Relaxed surfaces of Hf5TaN6 (C2/m)

Miller indices refer to the conventional cell with roughly a = 5.5 Å, b = 9.6 Å, c = 5.5 Å, beta = 109.5°. A slab's termination, or an adsorbate's site, needn't be the most stable one. Unless it was free, the lattice is the bulk crystal's, which may come from another functional.

A (131) slab (25 Hf, 30 N and 5 Ta atoms), relaxed in r2SCAN:
60
Lattice="7.1193 0 0 2.8185 8.5397 0 0 0 24.0664" pbc="T T F"
N 4.993 0.713 7.359
N 3.54 3.567 7.427
N 6.389 4.984 7.426
N 2.125 6.405 7.44
N 4.947 7.833 7.411
N 0.709 2.137 7.465
Hf 2.867 1.406 7.638
Hf 5.666 2.857 7.638
Hf 1.435 4.294 7.639
Hf 7.073 7.124 7.647
Hf 2.811 8.518 7.637
Ta 4.27 5.711 7.759
Ta 4.971 0.726 9.721
Hf 4.983 7.816 9.748
N 2.815 1.434 9.793
Hf 7.797 2.136 9.782
N 5.695 2.864 9.799
Hf 3.567 3.555 9.765
N 1.411 4.27 9.783
Hf 6.377 4.988 9.768
Hf 9.235 6.413 9.783
N 7.109 7.106 9.817
N 2.828 8.537 9.789
N 4.243 5.695 9.873
Hf 0 0 12.033
N 4.973 0.708 12.024
Hf 2.836 1.425 12.029
N 0.711 2.12 12.033
Hf 5.707 2.84 12.018
N 3.559 3.545 12.034
Ta 1.409 4.27 12.033
N 6.379 4.994 12.032
Hf 4.231 5.699 12.049
N 9.227 6.42 12.034
Hf 7.102 7.114 12.038
N 4.965 7.832 12.043
N 2.829 1.434 14.249
N 5.695 2.845 14.193
N 7.11 0.003 14.278
Hf 4.955 0.724 14.318
Hf 0.703 2.127 14.283
Hf 3.561 3.552 14.298
N 8.526 4.269 14.283
Hf 6.371 4.984 14.302
N 4.243 5.676 14.268
Hf 2.141 6.403 14.285
N 7.123 7.106 14.273
Ta 4.967 7.814 14.346
Ta 5.668 2.829 16.308
Hf 0.007 0.022 16.429
Hf 2.865 1.416 16.42
Hf 8.503 4.246 16.427
Hf 4.272 5.683 16.428
Hf 7.071 7.133 16.429
N 7.813 2.134 16.627
N 3.549 3.555 16.64
N 6.398 4.973 16.64
N 9.229 6.403 16.601
N 4.991 0.707 16.655
N 4.945 7.827 16.707

A (131) slab with Hf10N12 beyond the crystal's formula (25 Hf, 30 N and 3 Ta atoms), relaxed in r2SCAN:
58
Lattice="7.1193 0 0 2.8185 8.5397 0 0 0 24.0664" pbc="T T F"
N 4.967 0.699 7.414
N 0.724 2.124 7.476
N 6.574 4.912 7.541
Hf 2.863 1.407 7.635
Hf 5.696 2.926 7.588
N 3.545 3.425 7.559
Hf 1.56 4.343 7.622
N 9.071 6.469 7.55
Hf 6.975 7.056 7.629
N 4.966 7.947 7.59
Hf 9.896 8.457 7.63
Ta 5.008 0.714 9.741
N 5.693 2.864 9.672
N 2.844 1.418 9.767
Hf 7.805 2.139 9.768
Hf 3.605 3.623 9.779
N 1.438 4.261 9.751
Hf 6.357 4.985 9.775
Hf 2.15 6.388 9.782
N 7.073 7.12 9.762
Hf 4.905 7.747 9.764
N 2.836 8.521 9.771
N 4.249 5.693 9.903
Hf 5.719 2.842 11.909
Hf 0 0 12.033
Hf 2.835 1.433 12.047
N 0.715 2.118 12.03
N 3.571 3.538 12.024
Ta 1.409 4.27 12.033
N 6.367 5.002 12.043
N 9.223 6.422 12.036
Hf 7.102 7.107 12.02
N 4.975 7.836 12.016
N 4.963 0.704 12.05
Hf 4.219 5.698 12.157
N 5.688 2.847 14.164
N 7.102 0.019 14.295
Hf 5.032 0.793 14.303
N 2.865 1.42 14.305
Hf 7.788 2.151 14.285
Hf 3.581 3.554 14.292
N 8.5 4.278 14.316
Hf 6.333 4.917 14.287
Hf 2.132 6.401 14.299
N 7.094 7.122 14.3
Ta 4.93 7.825 14.326
N 4.245 5.676 14.395
Hf 0.042 0.083 16.436
Hf 2.963 1.484 16.438
Hf 8.377 4.197 16.444
Hf 7.075 7.132 16.431
N 4.972 0.592 16.477
N 0.867 2.071 16.516
N 3.364 3.627 16.525
N 6.393 5.115 16.508
Hf 4.242 5.614 16.478
N 9.214 6.416 16.59
N 4.97 7.841 16.653

A (131) slab with Hf3N6Ta beyond the crystal's formula (23 Hf, 30 N and 5 Ta atoms), relaxed in r2SCAN:
58
Lattice="7.1193 0 0 2.8185 8.5397 0 0 0 24.0664" pbc="T T F"
N 4.989 0.728 7.377
N 3.694 3.516 7.514
N 2.175 6.485 7.527
N 4.972 7.865 7.549
Hf 2.868 1.517 7.615
N 0.699 2 7.565
Hf 5.807 2.864 7.616
N 6.132 5.07 7.558
Hf 7.115 7.073 7.624
Ta 4.072 5.545 7.744
Hf 9.922 8.537 7.651
Ta 5.002 0.676 9.704
Hf 3.506 3.607 9.738
Hf 4.96 7.821 9.746
N 2.857 1.431 9.759
Hf 0.753 2.23 9.789
N 5.699 2.85 9.752
N 1.406 4.262 9.781
Hf 6.451 4.967 9.753
N 4.26 5.715 9.838
Hf 9.174 6.313 9.781
N 7.064 7.092 9.767
N 2.844 8.53 9.782
Hf 0 0 12.033
N 4.967 0.714 12.037
N 0.697 2.089 12.022
Hf 5.732 2.847 12.038
N 3.573 3.545 12.036
Ta 1.409 4.27 12.033
N 6.365 4.994 12.03
Hf 4.206 5.692 12.028
N 9.241 6.451 12.045
Hf 7.112 7.099 12.012
N 4.97 7.826 12.03
Hf 2.826 1.441 12.054
N 5.678 2.824 14.228
N 7.094 0.01 14.285
Hf 4.978 0.718 14.32
N 2.874 1.448 14.299
Hf 0.764 2.226 14.286
Hf 3.487 3.573 14.313
N 1.412 4.278 14.285
Hf 6.431 4.933 14.328
N 4.238 5.69 14.315
Hf 9.185 6.31 14.278
N 7.081 7.109 14.308
Ta 4.935 7.864 14.362
Ta 5.866 2.995 16.323
Hf 0.015 0.003 16.416
Hf 2.823 1.467 16.442
N 4.966 0.674 16.517
N 7.763 2.055 16.539
N 3.806 3.47 16.509
Hf 4.131 5.676 16.45
N 9.239 6.54 16.502
Hf 7.07 7.023 16.452
N 6.244 5.024 16.552
N 4.949 7.811 16.69

A (131) slab with Hf4N10 beyond the crystal's formula (44 Hf, 58 N and 8 Ta atoms), relaxed in r2SCAN:
110
Lattice="9.5616 0 0 -3.157 12.7169 0 0 0 24.0664" pbc="T T F"
N 1.626 1.621 7.362
N 7.928 1.547 7.501
N 4.751 1.585 7.531
N 4.884 11.276 7.514
Hf 6.367 3.108 7.618
Hf 0.013 3.245 7.62
Hf 3.197 3.238 7.576
N 1.593 4.524 7.62
N 4.884 4.614 7.551
N 7.859 4.625 7.561
Hf 6.405 6.338 7.551
N -1.861 7.96 7.585
Hf 6.404 9.604 7.579
N -1.672 11.263 7.584
N 1.712 11.454 7.639
Hf 0.006 12.705 7.631
Hf 0.043 0.099 7.686
N 4.963 7.972 7.711
Ta 3.307 12.575 7.738
Hf 1.611 4.929 9.622
Ta 4.671 7.921 9.578
Hf -1.458 7.958 9.583
Ta 1.52 1.585 9.723
N 3.172 3.193 9.681
N 6.382 3.167 9.685
N 6.406 6.387 9.651
N 6.404 9.525 9.723
Hf 1.625 10.99 9.692
Hf 4.751 11.086 9.721
Hf 4.81 1.573 9.8
Hf 8.011 1.6 9.847
N 0.029 3.269 9.754
Hf 4.762 4.841 9.773
Hf 7.991 4.781 9.759
N 3.176 6.413 9.756
Hf -1.505 11.123 9.774
N 0.061 12.702 9.759
N 3.196 12.71 9.826
N 6.373 12.652 9.811
N 0.023 6.392 9.858
Hf 1.643 7.967 9.927
N 0.039 9.511 9.855
N 3.216 9.501 9.871
Hf 3.18 3.203 11.922
Ta 6.364 3.187 11.926
Hf 0 0 12.033
Hf 6.399 0.002 12.046
N 1.601 1.625 12.038
Hf -0.007 3.187 12.008
N 1.59 4.763 12.026
N 4.769 4.778 12.032
Hf 6.385 6.334 11.955
Hf 3.202 6.358 12.033
N -1.596 7.931 11.97
N 1.636 7.939 12.034
N 4.814 7.954 12.041
N -1.575 11.111 11.993
N 1.644 11.122 11.976
N 4.804 11.092 12.029
Hf 0.005 12.715 12.02
N 4.761 1.594 12.091
N 7.98 1.606 12.074
N 8 4.786 12.096
Hf 0.02 6.383 12.111
Ta 0.041 9.53 12.14
Hf 3.224 9.514 12.145
Hf 6.411 9.53 12.058
Hf 4.762 4.75 14.139
N 3.208 0.007 14.241
N 3.189 3.215 14.195
N 6.366 3.206 14.211
N 6.381 6.325 14.208
Hf -1.607 11.117 14.22
N 6.343 0.014 14.308
N 0.032 0.065 14.255
Hf 1.654 1.63 14.346
Hf 7.91 1.594 14.292
N 0 3.192 14.344
N 3.228 6.304 14.31
Hf -1.586 7.936 14.307
Hf 1.643 7.876 14.294
N 6.375 9.448 14.313
Hf 1.595 11.144 14.267
Ta 4.885 11.132 14.344
Hf 4.78 1.727 14.375
N -0.001 6.33 14.416
Hf 4.793 7.788 14.444
N 0.023 9.55 14.382
N 3.233 9.524 14.385
Ta 1.734 4.796 14.488
Hf 7.862 4.759 14.483
Ta 3.098 0.142 16.328
Hf 6.399 0.011 16.436
N 4.693 1.263 16.427
N 1.442 4.745 16.355
N 4.812 8.193 16.446
Hf 6.392 9.471 16.446
Hf 0.038 9.609 16.448
Hf 6.362 12.618 16.38
N 8.077 1.454 16.482
Hf 0 3.113 16.487
N 8.266 4.757 16.482
Hf 0 6.378 16.515
N -1.454 8.092 16.505
N 1.52 8.103 16.515
Hf 3.207 9.479 16.491
N 1.653 11.132 16.536
N 1.52 1.441 16.552
N -1.524 11.17 16.565
N 4.779 11.096 16.704

A (131) slab with Hf20N24 beyond the crystal's formula (25 Hf, 30 N and 1 Ta atoms), relaxed in r2SCAN:
56
Lattice="7.1193 0 0 2.8185 8.5397 0 0 0 24.0664" pbc="T T F"
N 4.981 0.711 7.322
N 0.709 2.127 7.547
Hf 5.664 2.893 7.623
N 3.535 3.425 7.606
Hf 1.526 4.331 7.647
N 6.572 4.916 7.584
N 9.071 6.482 7.614
Hf 7.008 7.085 7.634
N 4.974 7.967 7.604
Hf 9.872 8.503 7.646
Hf 2.9 1.397 7.69
N 5.678 2.879 9.68
N 1.422 4.268 9.74
N 7.07 7.073 9.723
N 2.875 8.511 9.721
N 2.754 1.442 9.769
Hf 7.75 2.119 9.821
Hf 3.596 3.596 9.821
Hf 6.334 4.997 9.813
Hf 2.132 6.426 9.824
Hf 4.974 7.753 9.766
N 4.246 5.705 9.89
Hf 5.656 2.809 11.933
Hf 0 0 12.033
Hf 2.857 1.369 12.02
N 0.712 2.126 12.031
N 3.537 3.54 12.039
Ta 1.409 4.27 12.033
N 6.401 5 12.028
N 9.225 6.414 12.035
Hf 7.081 7.17 12.047
N 4.968 7.847 11.958
N 4.97 0.693 12.109
Hf 4.282 5.731 12.134
Hf 7.806 2.113 14.243
N 5.692 2.835 14.177
Hf 6.342 4.944 14.246
Hf 2.188 6.421 14.245
N 7.063 0.029 14.346
Hf 4.964 0.787 14.3
N 2.868 1.466 14.344
Hf 3.603 3.542 14.254
N 8.516 4.271 14.326
N 7.184 7.098 14.297
N 4.26 5.66 14.387
Hf 0.066 0.037 16.421
Hf 2.93 1.455 16.432
Hf 8.412 4.208 16.419
Hf 4.274 5.647 16.443
Hf 7.038 7.143 16.376
N 4.964 0.573 16.463
N 0.867 2.058 16.452
N 3.366 3.624 16.483
N 6.403 5.115 16.46
N 9.229 6.412 16.519
N 4.956 7.829 16.744

A (131) slab with Hf2N10Ta2 beyond the crystal's formula (42 Hf, 58 N and 10 Ta atoms), relaxed in r2SCAN:
110
Lattice="9.5616 0 0 -3.157 12.7169 0 0 0 24.0664" pbc="T T F"
N 4.677 7.839 7.446
N 1.581 4.709 7.455
N 4.8 4.758 7.496
N 8.035 4.754 7.53
N 1.648 7.746 7.542
N 4.904 1.698 7.562
N 7.885 1.714 7.571
Hf -0.008 3.093 7.604
Hf 3.228 3.059 7.643
Hf 6.405 3.205 7.624
Hf 6.314 6.493 7.626
N -1.498 7.602 7.616
Hf 3.248 9.487 7.598
N 1.856 11.216 7.618
N 4.524 11.172 7.595
N 1.621 1.772 7.748
Hf 3.194 6.28 7.657
Ta 0.066 6.408 7.737
Ta 3.174 12.65 7.68
Hf 1.469 11.106 9.647
Hf 4.942 11.107 9.615
Ta 1.569 1.439 9.694
N 6.39 3.138 9.7
N 0.025 3.193 9.701
Ta 4.802 7.884 9.698
Hf 1.561 7.98 9.75
Hf -1.59 8.069 9.665
N 3.208 9.558 9.734
N -3.119 12.664 9.744
N 3.21 12.699 9.679
Hf 8.07 1.539 9.773
Hf 4.733 1.565 9.771
N 3.182 3.135 9.785
Hf 1.644 4.743 9.765
Hf 4.828 4.786 9.839
Hf 7.937 4.782 9.803
N -0.008 6.359 9.809
N 3.183 6.35 9.788
N 6.441 6.383 9.789
N 6.414 9.545 9.842
N -0.015 9.555 9.848
Hf -1.563 11.159 9.92
N 0.002 12.698 9.866
Hf 6.389 0.002 11.927
Ta 6.341 3.234 11.932
Hf 0 0 12.033
N 7.948 1.597 12.044
Hf 0.018 3.136 11.973
N 1.59 4.728 12.048
Hf 0.035 6.357 12.029
Hf 3.202 6.358 12.033
Hf 6.369 6.36 12.038
N 1.646 7.921 11.988
N -1.6 7.951 11.98
N 4.815 7.989 12.018
Hf 3.18 9.54 11.999
N -1.543 11.12 12.022
N 4.786 11.113 12.005
N 1.625 11.15 11.972
N 1.618 1.604 12.061
N 4.78 1.567 12.094
Hf 3.225 3.177 12.068
N 4.759 4.796 12.079
N 8.005 4.766 12.087
Ta 0.064 9.483 12.135
Hf 6.387 9.58 12.094
Hf 0.016 12.714 12.139
Hf 7.967 1.558 14.147
N 6.402 0.019 14.201
N -0.009 3.172 14.225
N 6.42 3.162 14.219
Hf 1.576 7.931 14.227
N 9.523 0.053 14.322
N 3.197 3.159 14.333
Hf 4.844 4.737 14.317
N -0.036 6.334 14.278
N 3.222 6.366 14.279
N 6.412 6.358 14.257
Hf -1.532 7.935 14.264
Hf 4.76 7.974 14.301
N 3.222 9.582 14.281
Hf -1.665 11.178 14.293
Hf 1.671 11.152 14.295
N 3.195 0.018 14.388
Hf 4.935 1.611 14.419
Hf 7.995 4.648 14.401
Ta 1.603 4.833 14.369
N 6.38 9.524 14.366
N 0.015 9.579 14.366
Ta 4.836 11.278 14.373
Hf 1.463 1.61 14.451
Ta 6.338 6.308 16.329
N 4.783 10.945 16.318
Ta 3.23 0.066 16.387
N 4.549 1.501 16.448
Hf 0.091 6.224 16.44
Hf 3.21 6.437 16.409
Hf 0 9.512 16.442
Hf 3.177 9.658 16.423
N 1.88 1.545 16.472
Hf 3.156 3.23 16.468
N 4.756 4.97 16.524
N 7.902 5.115 16.45
N -1.63 7.963 16.536
Hf 6.413 9.624 16.462
N -1.481 11.003 16.495
N 1.501 11.019 16.504
N 1.727 4.878 16.62
N 1.605 7.959 16.57
N 4.824 8.008 16.611

A (131) slab with Hf6N10 beyond the crystal's formula (46 Hf, 58 N and 8 Ta atoms), relaxed in r2SCAN:
112
Lattice="9.5616 0 0 -3.157 12.7169 0 0 0 24.0664" pbc="T T F"
N 1.602 1.556 7.362
N 7.948 1.563 7.447
N 4.756 1.524 7.467
N 4.819 8.099 7.543
N 4.787 11.146 7.537
N 1.779 11.25 7.521
Hf 6.354 3.104 7.635
Hf -0.028 3.215 7.604
Hf 3.17 3.166 7.591
N 1.59 4.465 7.622
N 4.843 4.6 7.568
N 7.84 4.621 7.567
Hf 6.254 6.382 7.585
N -1.899 7.919 7.615
Hf 3.357 9.631 7.649
Hf 6.503 9.575 7.614
N -1.691 11.25 7.55
Hf 0.036 12.642 7.621
Hf 0.01 0.078 7.681
Ta 6.381 0.018 7.814
Hf 1.606 4.913 9.622
Hf -1.471 7.932 9.63
Ta 1.549 1.548 9.711
N 0.008 3.233 9.747
N 3.167 3.17 9.729
N 6.347 3.201 9.714
Hf 7.978 4.797 9.721
N 6.398 6.352 9.676
Hf 1.561 11.028 9.744
Hf 4.814 1.533 9.772
Hf 7.945 1.602 9.832
Hf 4.727 4.826 9.755
N 3.157 6.389 9.755
Ta 4.721 7.854 9.773
N 6.41 9.524 9.752
N 3.256 9.558 9.797
Hf -1.49 11.089 9.782
Hf 4.792 11.179 9.798
N 0.046 12.701 9.754
N 6.398 12.689 9.814
N 0.029 6.387 9.858
Hf 1.616 7.964 9.891
N 0.019 9.49 9.855
N 3.19 12.672 9.909
Ta 6.408 3.179 11.945
Hf 6.377 6.375 11.927
Hf 0 0 12.033
N 1.581 1.614 12.004
N 4.762 1.615 12.049
Hf -0.029 3.187 12.008
Hf 3.164 3.194 12.03
N 1.586 4.76 11.973
N 4.778 4.767 12.034
Hf 3.202 6.358 12.033
N -1.577 7.919 11.991
N 1.626 7.95 12.033
Hf 3.24 9.523 12.036
N -1.598 11.137 12.004
N 1.642 11.102 12.017
Hf 0.019 12.694 11.991
Hf 6.386 0.023 12.076
N 8.002 1.58 12.062
N 7.982 4.798 12.075
Hf 0.028 6.342 12.139
N 4.819 7.957 12.094
Ta -0.003 9.538 12.122
Hf 6.434 9.53 12.058
N 4.824 11.103 12.063
N 3.215 0.045 14.158
N 6.385 3.227 14.211
Hf 4.789 4.753 14.175
N 6.375 6.33 14.208
Hf -1.54 11.115 14.234
N 0.007 0.027 14.253
N 6.359 0.016 14.312
Hf 1.613 1.538 14.268
Hf 7.895 1.628 14.285
Hf 4.844 1.689 14.322
N -0.005 3.192 14.315
N 3.148 3.159 14.269
Ta 1.684 4.863 14.293
N 3.247 6.327 14.311
Hf -1.574 7.92 14.346
Hf 1.678 7.891 14.312
N 3.237 9.547 14.337
N 6.396 9.484 14.319
Hf 1.59 11.184 14.295
Hf 7.876 4.785 14.436
N 0.006 6.365 14.39
Hf 4.798 7.804 14.445
N 0.058 9.516 14.353
Ta 4.856 11.169 14.355
Ta 0.024 12.698 16.252
Hf 6.369 0.075 16.446
Hf 3.048 3.086 16.417
N 4.814 8.252 16.445
Hf 0.051 9.613 16.432
Hf 6.394 12.639 16.385
N 4.626 1.467 16.545
N 8.096 1.467 16.516
N 1.618 1.571 16.529
Hf -0.098 3.142 16.452
N 1.585 4.618 16.524
N 8.303 4.798 16.451
Hf 0.15 6.335 16.481
N -1.435 8.095 16.5
N 1.562 8.117 16.498
Hf 6.433 9.502 16.462
Hf 3.234 9.551 16.475
N -1.543 11.154 16.619
N 1.649 11.193 16.6
N 4.802 11.161 16.704

A (10-1) slab with H added as an adsorbate (1 H, 20 Hf, 24 N and 4 Ta atoms), relaxed in RPBE with the first 24 atoms held:
49
Lattice="6.4348 0 0 0 9.6579 0 0 0 21.8399" pbc="T T F"
N 3.208 0 6.121
N 0.002 0 6.228
N 3.224 3.24 6.201
N 6.423 3.225 6.167
N 3.224 6.418 6.201
N 6.423 6.433 6.167
Hf 1.587 4.829 6.35
Hf 1.623 1.62 6.351
Hf 4.807 1.619 6.355
Hf 1.623 8.038 6.351
Hf 4.807 8.039 6.355
Ta 4.848 4.829 6.483
Ta 3.251 0 8.477
N 1.599 1.598 8.496
N 4.837 1.628 8.512
Hf 6.427 3.247 8.534
N 1.627 4.829 8.519
Hf 6.427 6.411 8.534
N 4.837 8.03 8.512
N 1.599 8.06 8.496
Hf 6.413 0 8.562
Hf 3.211 3.214 8.556
N 4.796 4.829 8.585
Hf 3.211 6.444 8.556
N 0.003 0 10.751
Hf 1.593 1.587 10.803
Hf 4.849 1.577 10.807
N 3.217 3.216 10.841
N 6.426 3.196 10.833
Hf 4.848 4.829 10.78
N 3.218 6.442 10.841
N 6.426 6.462 10.833
Hf 1.593 8.071 10.803
Hf 4.849 8.081 10.807
N 3.223 0 10.855
Ta 1.566 4.829 10.871
Hf 3.22 0 13.027
Hf 0.02 3.207 12.996
Hf 3.192 3.213 12.981
Hf 3.193 6.445 12.981
Hf 0.02 6.451 12.996
Ta 0.028 0 13.05
N 1.621 1.611 13.134
N 4.822 1.621 13.119
N 4.817 4.829 13.117
N 1.621 8.047 13.133
N 4.822 8.037 13.119
N 1.614 4.829 13.235
H 0.02 9.656 14.883

A (10-1) slab with H added as an adsorbate (1 H, 20 Hf, 24 N and 4 Ta atoms), relaxed in RPBE with the first 24 atoms held:
49
Lattice="6.4348 0 0 0 9.6579 0 0 0 21.8399" pbc="T T F"
N 3.208 0 6.121
N 0.002 0 6.228
N 3.224 3.24 6.201
N 6.423 3.225 6.167
N 3.224 6.418 6.201
N 6.423 6.433 6.167
Hf 1.587 4.829 6.35
Hf 1.623 1.62 6.351
Hf 4.807 1.619 6.355
Hf 1.623 8.038 6.351
Hf 4.807 8.039 6.355
Ta 4.848 4.829 6.483
Ta 3.251 0 8.477
N 1.599 1.598 8.496
N 4.837 1.628 8.512
Hf 6.427 3.247 8.534
N 1.627 4.829 8.519
Hf 6.427 6.411 8.534
N 4.837 8.03 8.512
N 1.599 8.06 8.496
Hf 6.413 0 8.562
Hf 3.211 3.214 8.556
N 4.796 4.829 8.585
Hf 3.211 6.444 8.556
N 0.008 0 10.763
N 3.22 0 10.833
Hf 1.63 1.58 10.794
Hf 4.816 1.568 10.802
N 3.22 3.226 10.843
N 6.428 3.181 10.825
Hf 4.851 4.829 10.775
N 3.22 6.432 10.843
N 6.428 6.477 10.825
Hf 1.63 8.078 10.794
Hf 4.816 8.09 10.802
Ta 1.565 4.829 10.893
Ta 0.029 0 12.871
Hf 0.029 3.23 12.975
Hf 3.194 3.218 12.991
Hf 0.029 6.428 12.975
Hf 3.194 6.44 12.991
N 1.61 1.596 13.113
N 4.85 1.602 13.104
N 4.822 4.829 13.118
N 1.61 8.062 13.113
N 4.85 8.056 13.104
Hf 3.233 0 13.295
N 1.628 4.829 13.258
H 3.221 0 15.192

A (10-1) slab with OH added as an adsorbate (1 H, 20 Hf, 24 N, 1 O and 4 Ta atoms), relaxed in RPBE with the first 24 atoms held:
50
Lattice="6.4348 0 0 0 9.6579 0 0 0 21.8399" pbc="T T F"
N 3.208 0 6.121
N 0.002 0 6.228
N 3.224 3.24 6.201
N 6.423 3.225 6.167
N 3.224 6.418 6.201
N 6.423 6.433 6.167
Hf 1.587 4.829 6.35
Hf 1.623 1.62 6.351
Hf 4.807 1.619 6.355
Hf 1.623 8.038 6.351
Hf 4.807 8.039 6.355
Ta 4.848 4.829 6.483
Ta 3.251 0 8.477
N 1.599 1.598 8.496
N 4.837 1.628 8.512
Hf 6.427 3.247 8.534
N 1.627 4.829 8.519
Hf 6.427 6.411 8.534
N 4.837 8.03 8.512
N 1.599 8.06 8.496
Hf 6.413 0 8.562
Hf 3.211 3.214 8.556
N 4.796 4.829 8.585
Hf 3.211 6.444 8.556
N 0.007 0 10.762
Hf 1.632 1.578 10.79
Hf 4.816 1.567 10.797
N 3.219 3.226 10.837
N 6.429 3.178 10.827
Hf 4.851 4.829 10.771
N 3.219 6.431 10.837
N 6.43 6.478 10.827
Hf 1.632 8.08 10.792
Hf 4.817 8.09 10.797
N 3.222 -0.001 10.872
Ta 1.565 4.828 10.903
Ta 0.03 -0.001 12.859
Hf 0.034 3.238 12.973
Hf 3.192 3.222 12.982
Hf 0.034 6.418 12.973
Hf 3.194 6.434 12.981
N 1.611 1.593 13.101
N 4.85 1.598 13.091
N 4.826 4.828 13.122
N 1.611 8.065 13.105
N 4.851 8.058 13.089
N 1.629 4.828 13.276
Hf 3.24 -0.001 13.396
O 3.271 0.006 15.386
H 2.577 9.56 16.047

A (10-1) slab with OH added as an adsorbate (1 H, 20 Hf, 24 N, 1 O and 4 Ta atoms), relaxed in RPBE with the first 24 atoms held:
50
Lattice="6.4348 0 0 0 9.6579 0 0 0 21.8399" pbc="T T F"
N 3.208 0 6.121
N 0.002 0 6.228
N 3.224 3.24 6.201
N 6.423 3.225 6.167
N 3.224 6.418 6.201
N 6.423 6.433 6.167
Hf 1.587 4.829 6.35
Hf 1.623 1.62 6.351
Hf 4.807 1.619 6.355
Hf 1.623 8.038 6.351
Hf 4.807 8.039 6.355
Ta 4.848 4.829 6.483
Ta 3.251 0 8.477
N 1.599 1.598 8.496
N 4.837 1.628 8.512
Hf 6.427 3.247 8.534
N 1.627 4.829 8.519
Hf 6.427 6.411 8.534
N 4.837 8.03 8.512
N 1.599 8.06 8.496
Hf 6.413 0 8.562
Hf 3.211 3.214 8.556
N 4.796 4.829 8.585
Hf 3.211 6.444 8.556
N 3.224 0 10.847
Hf 1.589 1.593 10.811
Hf 4.834 1.593 10.778
N 3.213 3.215 10.837
N 6.423 3.199 10.82
Hf 4.843 4.827 10.785
N 3.22 6.443 10.837
N 6.427 6.462 10.828
Hf 1.603 8.058 10.777
Hf 4.841 8.076 10.791
N 6.431 9.656 10.806
Ta 1.575 4.83 10.889
Hf 3.218 0.001 13.007
Hf 0.02 3.217 12.985
Hf 3.183 3.22 12.982
Hf 0.022 6.447 12.99
Hf 3.191 6.435 12.978
Ta 0.029 0.007 13.084
N 4.822 1.617 13.076
N 4.816 4.832 13.125
N 4.822 8.042 13.095
N 1.62 8.05 13.099
N 1.616 1.607 13.166
N 1.61 4.834 13.256
O 6.352 9.592 15.1
H 0.537 0.47 15.617

A (10-1) slab (20 Hf, 24 N and 4 Ta atoms), relaxed in RPBE with the first 24 atoms held:
48
Lattice="6.4348 0 0 0 9.6579 0 0 0 21.8399" pbc="T T F"
N 3.208 0 6.121
N 0.002 0 6.228
N 3.224 3.24 6.201
N 6.423 3.225 6.167
N 3.224 6.418 6.201
N 6.423 6.433 6.167
Hf 1.587 4.829 6.35
Hf 1.623 1.62 6.351
Hf 4.807 1.619 6.355
Hf 1.623 8.038 6.351
Hf 4.807 8.039 6.355
Ta 4.848 4.829 6.483
Ta 3.251 0 8.477
N 1.599 1.598 8.496
N 4.837 1.628 8.512
Hf 6.427 3.247 8.534
N 1.627 4.829 8.519
Hf 6.427 6.411 8.534
N 4.837 8.03 8.512
N 1.599 8.06 8.496
Hf 6.413 0 8.562
Hf 3.211 3.214 8.556
N 4.796 4.829 8.585
Hf 3.211 6.444 8.556
N 0.025 0 10.757
N 3.19 0 10.816
Hf 1.608 1.618 10.789
Hf 4.827 1.583 10.807
N 3.219 3.228 10.844
N 6.419 3.202 10.826
Hf 4.841 4.829 10.782
N 3.219 6.43 10.844
N 6.419 6.456 10.826
Hf 1.608 8.04 10.789
Hf 4.827 8.075 10.807
Ta 1.568 4.829 10.853
Ta 6.402 0 12.863
Hf 3.231 0 12.989
Hf 0.01 3.205 12.985
Hf 3.199 3.205 12.991
Hf 0.01 6.453 12.985
Hf 3.199 6.453 12.991
N 1.594 1.589 13.142
N 4.815 4.829 13.113
N 1.594 8.069 13.142
N 4.829 1.608 13.176
N 1.613 4.829 13.207
N 4.829 8.049 13.176

A (131) slab with H added as an adsorbate (1 H, 20 Hf, 24 N and 4 Ta atoms), relaxed in RPBE with the first 24 atoms held:
49
Lattice="7.1934 0 0 2.8652 8.6321 0 0 0 21.8597" pbc="T T F"
N 5.045 0.737 6.149
N 7.907 2.18 6.236
N 3.58 3.61 6.215
N 6.466 5.043 6.182
N 9.339 6.481 6.187
N 5.018 7.933 6.154
Hf 1.472 4.359 6.348
Hf 2.889 1.426 6.369
Hf 5.733 2.906 6.362
Hf 7.157 7.197 6.355
Hf 10.049 8.61 6.359
Ta 4.309 5.806 6.471
N 7.194 0.008 8.515
Ta 5.029 0.739 8.502
N 2.851 1.451 8.516
N 5.753 2.9 8.497
N 1.436 4.321 8.49
Hf 6.444 5.053 8.544
N 7.196 7.197 8.519
Hf 5.032 7.891 8.514
Hf 7.888 2.161 8.584
Hf 3.605 3.606 8.571
N 4.293 5.745 8.623
Hf 2.162 6.486 8.553
N 5.028 7.92 10.727
Hf 2.864 1.413 10.79
Hf 5.768 2.885 10.784
N 3.619 3.583 10.841
Hf 4.317 5.785 10.831
Hf 7.144 7.194 10.82
Hf 2.908 8.611 10.813
N 5.043 0.714 10.87
N 0.717 2.134 10.869
Ta 1.452 4.297 10.85
N 6.475 5.037 10.858
N 9.332 6.478 10.857
Hf 4.989 0.684 13.013
Hf 0.736 2.12 13.003
Hf 3.58 3.601 12.981
Hf 6.481 5.067 13.011
Hf 2.176 6.488 13.01
N 7.18 0.006 13.138
N 2.89 1.448 13.122
N 5.759 2.862 13.13
N 4.31 5.721 13.145
Ta 5.064 7.886 13.058
N 1.429 4.305 13.201
N 7.218 7.179 13.162
H 5.047 7.889 14.891
